Relaxed structures from a DFT study of Si2H6 adsorbed on Mo(110) precovered with 8.0 O per nm²

They can include metastable forms and reference structures, such as a clean host or a free molecule. Learned potentials proposed many of the starting structures, and made any amorphous part.

A slab (H6Mo64O9Si2), relaxed in rev-vdW-DF2 with the first 32 atoms held:
81
Lattice="10.9074 0 0 -3.6358 10.2836 0 0 0 25" pbc="T T F"
Mo 0 0 6
Mo 2.727 0 6
Mo 5.454 0 6
Mo 8.181 0 6
Mo -0.909 2.571 6
Mo 1.818 2.571 6
Mo 4.545 2.571 6
Mo 7.272 2.571 6
Mo -1.818 5.142 6
Mo 0.909 5.142 6
Mo 3.636 5.142 6
Mo 6.363 5.142 6
Mo -2.727 7.713 6
Mo 0 7.713 6
Mo 2.727 7.713 6
Mo 5.454 7.713 6
Mo 0.909 1.285 8.226
Mo 3.636 1.285 8.226
Mo 6.363 1.285 8.226
Mo 9.089 1.285 8.226
Mo 0 3.856 8.226
Mo 2.727 3.856 8.226
Mo 5.454 3.856 8.226
Mo 8.181 3.856 8.226
Mo -0.909 6.427 8.226
Mo 1.818 6.427 8.226
Mo 4.545 6.427 8.226
Mo 7.272 6.427 8.226
Mo -1.818 8.998 8.226
Mo 0.909 8.998 8.226
Mo 3.636 8.998 8.226
Mo 6.363 8.998 8.226
Mo 2.695 0.01 10.442
Mo 10.884 0.015 10.437
Mo 1.813 2.57 10.415
Mo 4.524 2.601 10.441
Mo 3.621 5.148 10.442
Mo 5.421 0.025 10.484
Mo 8.155 0.024 10.496
Mo 7.245 2.588 10.484
Mo 9.979 2.594 10.455
Mo 0.882 5.145 10.453
Mo 6.362 5.139 10.477
Mo 9.075 5.156 10.464
Mo -2.723 7.715 10.482
Mo -0.022 7.729 10.483
Mo 2.693 7.721 10.503
Mo 5.446 7.717 10.494
Mo 0.826 1.282 12.631
Mo 3.547 1.364 12.598
Mo -0.01 3.849 12.582
Mo 9.014 1.238 12.694
Mo 8.162 3.843 12.739
Mo 2.696 3.937 12.666
Mo 5.37 3.99 12.658
Mo 1.857 6.491 12.681
Mo 4.531 6.526 12.675
Mo 7.264 6.453 12.738
Mo -1.951 9.034 12.671
Mo 6.265 8.997 12.681
Mo 0.758 9.099 12.743
Mo 3.531 9.102 12.735
Mo 6.208 1.383 12.757
Mo -0.883 6.424 12.751
H -0.376 2.114 13.784
O 7.676 2.207 13.889
O -1.228 4.723 13.877
O 6.756 4.778 13.875
O 0.51 7.427 13.88
O 3.224 7.406 13.888
O 5.924 7.393 13.898
O -2.23 7.452 13.886
O 5.008 9.918 13.918
O 2.18 10.019 13.9
H 2.227 4.718 14.311
H 3.785 1.283 14.469
Si 2.178 1.326 14.798
Si 2.125 3.575 15.49
H 2.219 0.346 15.939
H 0.788 4.008 15.998
H 3.205 4.072 16.399

A slab (H6Mo64O9Si2), relaxed in rev-vdW-DF2 with the first 32 atoms held:
81
Lattice="10.9074 0 0 -3.6358 10.2836 0 0 0 25" pbc="T T F"
Mo 0 0 6
Mo 2.727 0 6
Mo 5.454 0 6
Mo 8.181 0 6
Mo -0.909 2.571 6
Mo 1.818 2.571 6
Mo 4.545 2.571 6
Mo 7.272 2.571 6
Mo -1.818 5.142 6
Mo 0.909 5.142 6
Mo 3.636 5.142 6
Mo 6.363 5.142 6
Mo -2.727 7.713 6
Mo 0 7.713 6
Mo 2.727 7.713 6
Mo 5.454 7.713 6
Mo 0.909 1.285 8.226
Mo 3.636 1.285 8.226
Mo 6.363 1.285 8.226
Mo 9.089 1.285 8.226
Mo 0 3.856 8.226
Mo 2.727 3.856 8.226
Mo 5.454 3.856 8.226
Mo 8.181 3.856 8.226
Mo -0.909 6.427 8.226
Mo 1.818 6.427 8.226
Mo 4.545 6.427 8.226
Mo 7.272 6.427 8.226
Mo -1.818 8.998 8.226
Mo 0.909 8.998 8.226
Mo 3.636 8.998 8.226
Mo 6.363 8.998 8.226
Mo 2.695 0.007 10.441
Mo 10.885 0.016 10.441
Mo 1.81 2.571 10.412
Mo 4.525 2.6 10.441
Mo 3.618 5.152 10.438
Mo 5.422 0.025 10.482
Mo 8.153 0.022 10.494
Mo 7.246 2.587 10.483
Mo 9.978 2.593 10.455
Mo 0.884 5.141 10.456
Mo 6.362 5.138 10.476
Mo 9.076 5.155 10.466
Mo -2.724 7.714 10.481
Mo -0.022 7.727 10.485
Mo 2.689 7.72 10.504
Mo 5.445 7.717 10.494
Mo 0.818 1.273 12.628
Mo 3.542 1.363 12.583
Mo 0.005 3.851 12.598
Mo 5.378 3.992 12.647
Mo 9.008 1.237 12.693
Mo 8.162 3.842 12.737
Mo 2.683 3.936 12.667
Mo 1.854 6.48 12.683
Mo 4.527 6.53 12.671
Mo 7.263 6.454 12.736
Mo -1.951 9.034 12.674
Mo 6.262 8.995 12.682
Mo 0.762 9.093 12.743
Mo 3.533 9.106 12.735
Mo 6.206 1.38 12.762
Mo -0.884 6.418 12.755
H -0.393 2.103 13.777
O 7.675 2.207 13.891
O -1.236 4.72 13.88
O 6.755 4.777 13.871
O -2.229 7.449 13.889
O 0.508 7.423 13.879
O 3.214 7.4 13.885
O 5.92 7.388 13.899
O 5.008 9.915 13.922
O 2.179 10.018 13.903
H 3.773 1.267 14.452
H 2.815 4.309 14.515
Si 2.167 1.107 14.787
Si 2.033 3.332 15.527
H 0.664 3.896 15.699
H 2.312 0.071 15.864
H 2.889 3.725 16.694

A slab (H6Mo64O9Si2), relaxed in rev-vdW-DF2 with the first 32 atoms held:
81
Lattice="10.9074 0 0 -3.6358 10.2836 0 0 0 25" pbc="T T F"
Mo 0 0 6
Mo 2.727 0 6
Mo 5.454 0 6
Mo 8.181 0 6
Mo -0.909 2.571 6
Mo 1.818 2.571 6
Mo 4.545 2.571 6
Mo 7.272 2.571 6
Mo -1.818 5.142 6
Mo 0.909 5.142 6
Mo 3.636 5.142 6
Mo 6.363 5.142 6
Mo -2.727 7.713 6
Mo 0 7.713 6
Mo 2.727 7.713 6
Mo 5.454 7.713 6
Mo 0.909 1.285 8.226
Mo 3.636 1.285 8.226
Mo 6.363 1.285 8.226
Mo 9.089 1.285 8.226
Mo 0 3.856 8.226
Mo 2.727 3.856 8.226
Mo 5.454 3.856 8.226
Mo 8.181 3.856 8.226
Mo -0.909 6.427 8.226
Mo 1.818 6.427 8.226
Mo 4.545 6.427 8.226
Mo 7.272 6.427 8.226
Mo -1.818 8.998 8.226
Mo 0.909 8.998 8.226
Mo 3.636 8.998 8.226
Mo 6.363 8.998 8.226
Mo 1.836 2.554 10.412
Mo 4.576 2.576 10.445
Mo 0.92 5.131 10.437
Mo -0.892 10.263 10.438
Mo 8.155 0.025 10.484
Mo -0.907 2.576 10.482
Mo 7.278 2.565 10.501
Mo -1.801 5.135 10.49
Mo 6.391 5.121 10.479
Mo 3.644 5.151 10.466
Mo -2.685 7.696 10.488
Mo 0.014 7.71 10.481
Mo 2.695 7.727 10.48
Mo 5.458 7.709 10.468
Mo 1.829 10.277 10.464
Mo 7.237 10.272 10.454
Mo 0.965 1.203 12.591
Mo 3.667 1.324 12.586
Mo 4.578 6.439 12.594
Mo 6.372 8.976 12.584
Mo 0.093 3.806 12.659
Mo 2.724 3.857 12.676
Mo 5.468 3.902 12.685
Mo 8.273 3.854 12.711
Mo -0.804 6.291 12.698
Mo 1.889 6.393 12.671
Mo -1.844 8.969 12.676
Mo 3.658 9.019 12.697
Mo 6.332 1.341 12.778
Mo 9.176 1.258 12.813
Mo 7.265 6.444 12.758
Mo 0.873 9.019 12.776
O 3.237 7.312 13.845
O 6.785 2.932 13.885
O 9.67 2.896 13.886
O 5.795 5.52 13.884
O 8.649 5.495 13.896
O -0.46 8.008 13.851
O 7.658 8.123 13.877
O 5.123 9.914 13.886
O 2.283 9.963 13.877
H 2.705 4.79 14.294
H 0.675 1.283 14.421
H 4.009 1.308 14.386
Si 2.328 1.477 14.756
Si 2.319 3.708 15.462
H 2.378 0.484 15.88
H 0.995 4.214 15.936
H 3.399 4.125 16.41

A slab (H6Mo64O9Si2), relaxed in rev-vdW-DF2 with the first 32 atoms held:
81
Lattice="10.9074 0 0 -3.6358 10.2836 0 0 0 25" pbc="T T F"
Mo 0 0 6
Mo 2.727 0 6
Mo 5.454 0 6
Mo 8.181 0 6
Mo -0.909 2.571 6
Mo 1.818 2.571 6
Mo 4.545 2.571 6
Mo 7.272 2.571 6
Mo -1.818 5.142 6
Mo 0.909 5.142 6
Mo 3.636 5.142 6
Mo 6.363 5.142 6
Mo -2.727 7.713 6
Mo 0 7.713 6
Mo 2.727 7.713 6
Mo 5.454 7.713 6
Mo 0.909 1.285 8.226
Mo 3.636 1.285 8.226
Mo 6.363 1.285 8.226
Mo 9.089 1.285 8.226
Mo 0 3.856 8.226
Mo 2.727 3.856 8.226
Mo 5.454 3.856 8.226
Mo 8.181 3.856 8.226
Mo -0.909 6.427 8.226
Mo 1.818 6.427 8.226
Mo 4.545 6.427 8.226
Mo 7.272 6.427 8.226
Mo -1.818 8.998 8.226
Mo 0.909 8.998 8.226
Mo 3.636 8.998 8.226
Mo 6.363 8.998 8.226
Mo 2.728 0.001 10.444
Mo 1.842 2.559 10.448
Mo 7.266 2.602 10.445
Mo 0.905 5.16 10.422
Mo -0.02 7.742 10.419
Mo 2.711 7.707 10.416
Mo 8.156 0.006 10.492
Mo 10.897 0.001 10.508
Mo 4.537 2.571 10.482
Mo 9.99 2.584 10.504
Mo 3.648 5.135 10.508
Mo -1.817 5.167 10.487
Mo 6.369 5.153 10.506
Mo -2.718 7.716 10.466
Mo 5.447 7.705 10.457
Mo 1.787 10.279 10.457
Mo 6.312 1.334 12.611
Mo 1.723 6.494 12.558
Mo 0.948 8.982 12.563
Mo 0.924 1.231 12.659
Mo 0.034 3.77 12.658
Mo 5.47 3.84 12.715
Mo 2.623 3.91 12.668
Mo -0.915 6.329 12.653
Mo 4.421 6.522 12.682
Mo -1.792 8.918 12.701
Mo 3.656 9.035 12.672
Mo 6.354 9.005 12.666
Mo 3.546 1.3 12.843
Mo 8.967 1.384 12.756
Mo 8.123 3.823 12.791
Mo 7.148 6.527 12.814
O 2.984 5.579 13.813
O -3.141 9.887 13.844
O -0.379 2.169 13.866
O 3.965 2.95 13.862
O -1.247 4.738 13.859
O 5.766 5.539 13.864
O -2.247 7.27 13.881
O -0.318 9.887 13.857
O 5.004 9.925 13.874
H 6.216 0.934 14.393
H 7.651 3.921 14.569
Si 7.086 2.394 14.846
H 5.945 2.962 15.647
H 9.791 0.962 16.11
Si 8.472 1.487 16.544
H 7.649 0.401 17.158
H 8.65 2.589 17.538

A slab (H6Mo64O9Si2), relaxed in rev-vdW-DF2 with the first 32 atoms held:
81
Lattice="10.9074 0 0 -3.6358 10.2836 0 0 0 25" pbc="T T F"
Mo 0 0 6
Mo 2.727 0 6
Mo 5.454 0 6
Mo 8.181 0 6
Mo -0.909 2.571 6
Mo 1.818 2.571 6
Mo 4.545 2.571 6
Mo 7.272 2.571 6
Mo -1.818 5.142 6
Mo 0.909 5.142 6
Mo 3.636 5.142 6
Mo 6.363 5.142 6
Mo -2.727 7.713 6
Mo 0 7.713 6
Mo 2.727 7.713 6
Mo 5.454 7.713 6
Mo 0.909 1.285 8.226
Mo 3.636 1.285 8.226
Mo 6.363 1.285 8.226
Mo 9.089 1.285 8.226
Mo 0 3.856 8.226
Mo 2.727 3.856 8.226
Mo 5.454 3.856 8.226
Mo 8.181 3.856 8.226
Mo -0.909 6.427 8.226
Mo 1.818 6.427 8.226
Mo 4.545 6.427 8.226
Mo 7.272 6.427 8.226
Mo -1.818 8.998 8.226
Mo 0.909 8.998 8.226
Mo 3.636 8.998 8.226
Mo 6.363 8.998 8.226
Mo 2.709 0.014 10.399
Mo 6.337 5.152 10.429
Mo -3.623 10.282 10.428
Mo 1.81 10.276 10.431
Mo 4.559 10.277 10.432
Mo 1.819 2.552 10.478
Mo 4.527 2.566 10.495
Mo 7.255 2.565 10.485
Mo 9.988 2.573 10.51
Mo 0.915 5.145 10.473
Mo 3.609 5.139 10.5
Mo 9.075 5.158 10.494
Mo -2.724 7.729 10.479
Mo -0.004 7.728 10.452
Mo 2.737 7.709 10.508
Mo 5.46 7.722 10.488
Mo -1.845 9.001 12.649
Mo 0.808 9.067 12.562
Mo 0.997 1.236 12.678
Mo 9.208 1.248 12.698
Mo 3.72 1.279 12.674
Mo 6.477 1.272 12.669
Mo -0.001 3.874 12.667
Mo 5.451 3.89 12.672
Mo 8.014 3.94 12.699
Mo 4.588 6.345 12.701
Mo -0.934 6.398 12.693
Mo 7.195 6.382 12.675
Mo 3.561 9.056 12.684
Mo 6.253 9.06 12.685
Mo 2.575 3.907 12.821
Mo 1.689 6.481 12.762
O -0.329 2.226 13.841
O 7.846 2.228 13.846
O 5.104 2.297 13.825
O -1.384 4.76 13.845
O -2.459 7.441 13.819
O 4.958 8.073 13.846
O 2.13 8.225 13.833
O 2.369 2.227 13.876
O 3.128 5.51 13.899
H 0.522 6.438 14.502
H 1.125 4.65 16.017
Si 0.758 6.095 16.006
H 3.692 7.351 16.26
H -0.605 6.284 16.586
H 1.895 8.974 16.685
Si 2.358 7.571 16.878
H 2.433 7.289 18.345

A slab (H6Mo64O9Si2), relaxed in rev-vdW-DF2 with the first 32 atoms held:
81
Lattice="10.9074 0 0 -3.6358 10.2836 0 0 0 25" pbc="T T F"
Mo 0 0 6
Mo 2.727 0 6
Mo 5.454 0 6
Mo 8.181 0 6
Mo -0.909 2.571 6
Mo 1.818 2.571 6
Mo 4.545 2.571 6
Mo 7.272 2.571 6
Mo -1.818 5.142 6
Mo 0.909 5.142 6
Mo 3.636 5.142 6
Mo 6.363 5.142 6
Mo -2.727 7.713 6
Mo 0 7.713 6
Mo 2.727 7.713 6
Mo 5.454 7.713 6
Mo 0.909 1.285 8.226
Mo 3.636 1.285 8.226
Mo 6.363 1.285 8.226
Mo 9.089 1.285 8.226
Mo 0 3.856 8.226
Mo 2.727 3.856 8.226
Mo 5.454 3.856 8.226
Mo 8.181 3.856 8.226
Mo -0.909 6.427 8.226
Mo 1.818 6.427 8.226
Mo 4.545 6.427 8.226
Mo 7.272 6.427 8.226
Mo -1.818 8.998 8.226
Mo 0.909 8.998 8.226
Mo 3.636 8.998 8.226
Mo 6.363 8.998 8.226
Mo 9.99 2.564 10.419
Mo 9.069 5.149 10.409
Mo 8.168 7.704 10.419
Mo 7.264 10.28 10.406
Mo 2.696 0.029 10.453
Mo 5.411 0.022 10.514
Mo 8.173 0.008 10.49
Mo 1.798 2.599 10.466
Mo 4.518 2.598 10.496
Mo 7.267 2.581 10.486
Mo 0.894 5.15 10.454
Mo 3.638 5.159 10.474
Mo 6.366 5.157 10.482
Mo -0.042 7.716 10.478
Mo 2.69 7.731 10.513
Mo 5.451 7.727 10.481
Mo 0.806 1.354 12.646
Mo -0.156 3.949 12.578
Mo -1.943 9.052 12.58
Mo 9.051 1.186 12.675
Mo 6.266 1.305 12.75
Mo 8.142 3.765 12.664
Mo 5.362 3.863 12.72
Mo 7.283 6.334 12.667
Mo -0.94 6.519 12.665
Mo 1.759 6.53 12.662
Mo 4.483 6.451 12.728
Mo 6.332 8.903 12.665
Mo 3.514 1.4 12.8
Mo 2.606 4.027 12.808
Mo 3.553 9.03 12.758
Mo 0.798 9.165 12.764
O 7.789 2.146 13.884
O 4.981 2.268 13.946
O 6.883 4.729 13.867
O 4.11 4.833 13.932
O 5.99 7.293 13.869
O 0.404 7.446 13.861
O 3.147 7.357 13.906
O 5.063 9.844 13.894
O 2.227 9.942 13.962
H -0.348 4.133 14.409
H -1.711 8.876 14.432
Si 1.868 0.25 14.629
H 3.417 0.665 14.604
Si 0.876 2.93 14.604
H 2.16 3.897 14.649
H 1.659 0.221 16.106
H 0.719 2.818 16.085

A slab (Mo64O9), relaxed in rev-vdW-DF2 with the first 32 atoms held:
73
Lattice="10.9074 0 0 -3.6358 10.2836 0 0 0 25" pbc="T T F"
Mo 0 0 6
Mo 2.727 0 6
Mo 5.454 0 6
Mo 8.181 0 6
Mo -0.909 2.571 6
Mo 1.818 2.571 6
Mo 4.545 2.571 6
Mo 7.272 2.571 6
Mo -1.818 5.142 6
Mo 0.909 5.142 6
Mo 3.636 5.142 6
Mo 6.363 5.142 6
Mo -2.727 7.713 6
Mo 0 7.713 6
Mo 2.727 7.713 6
Mo 5.454 7.713 6
Mo 0.909 1.285 8.226
Mo 3.636 1.285 8.226
Mo 6.363 1.285 8.226
Mo 9.089 1.285 8.226
Mo 0 3.856 8.226
Mo 2.727 3.856 8.226
Mo 5.454 3.856 8.226
Mo 8.181 3.856 8.226
Mo -0.909 6.427 8.226
Mo 1.818 6.427 8.226
Mo 4.545 6.427 8.226
Mo 7.272 6.427 8.226
Mo -1.818 8.998 8.226
Mo 0.909 8.998 8.226
Mo 3.636 8.998 8.226
Mo 6.363 8.998 8.226
Mo 10.895 0.024 10.423
Mo 9.986 2.588 10.431
Mo 0.868 5.136 10.444
Mo 9.08 5.148 10.418
Mo -2.731 7.725 10.444
Mo 5.441 0.009 10.498
Mo 8.183 0.011 10.487
Mo 1.794 2.571 10.451
Mo 4.523 2.586 10.492
Mo 7.278 2.584 10.493
Mo 3.605 5.15 10.494
Mo 6.364 5.151 10.493
Mo -0.021 7.717 10.469
Mo 2.703 7.726 10.488
Mo 5.456 7.724 10.491
Mo -0.923 10.274 10.461
Mo 0.872 1.311 12.564
Mo 3.555 1.406 12.642
Mo -0.023 3.9 12.574
Mo -0.951 6.429 12.63
Mo 1.788 6.544 12.63
Mo -1.911 9.058 12.589
Mo 9.113 1.17 12.692
Mo 6.301 1.358 12.738
Mo 8.216 3.752 12.692
Mo 5.384 3.909 12.743
Mo 2.621 4.032 12.68
Mo 7.28 6.299 12.677
Mo 6.379 8.876 12.688
Mo 3.551 9.048 12.729
Mo 4.471 6.476 12.753
Mo 0.814 9.233 12.836
O -0.516 8.063 13.788
O 7.822 2.137 13.887
O 4.895 2.242 13.886
O 6.902 4.693 13.888
O 4.002 4.809 13.913
O 5.987 7.261 13.886
O 3.082 7.383 13.903
O 5.082 9.836 13.879
O 2.235 10 13.951
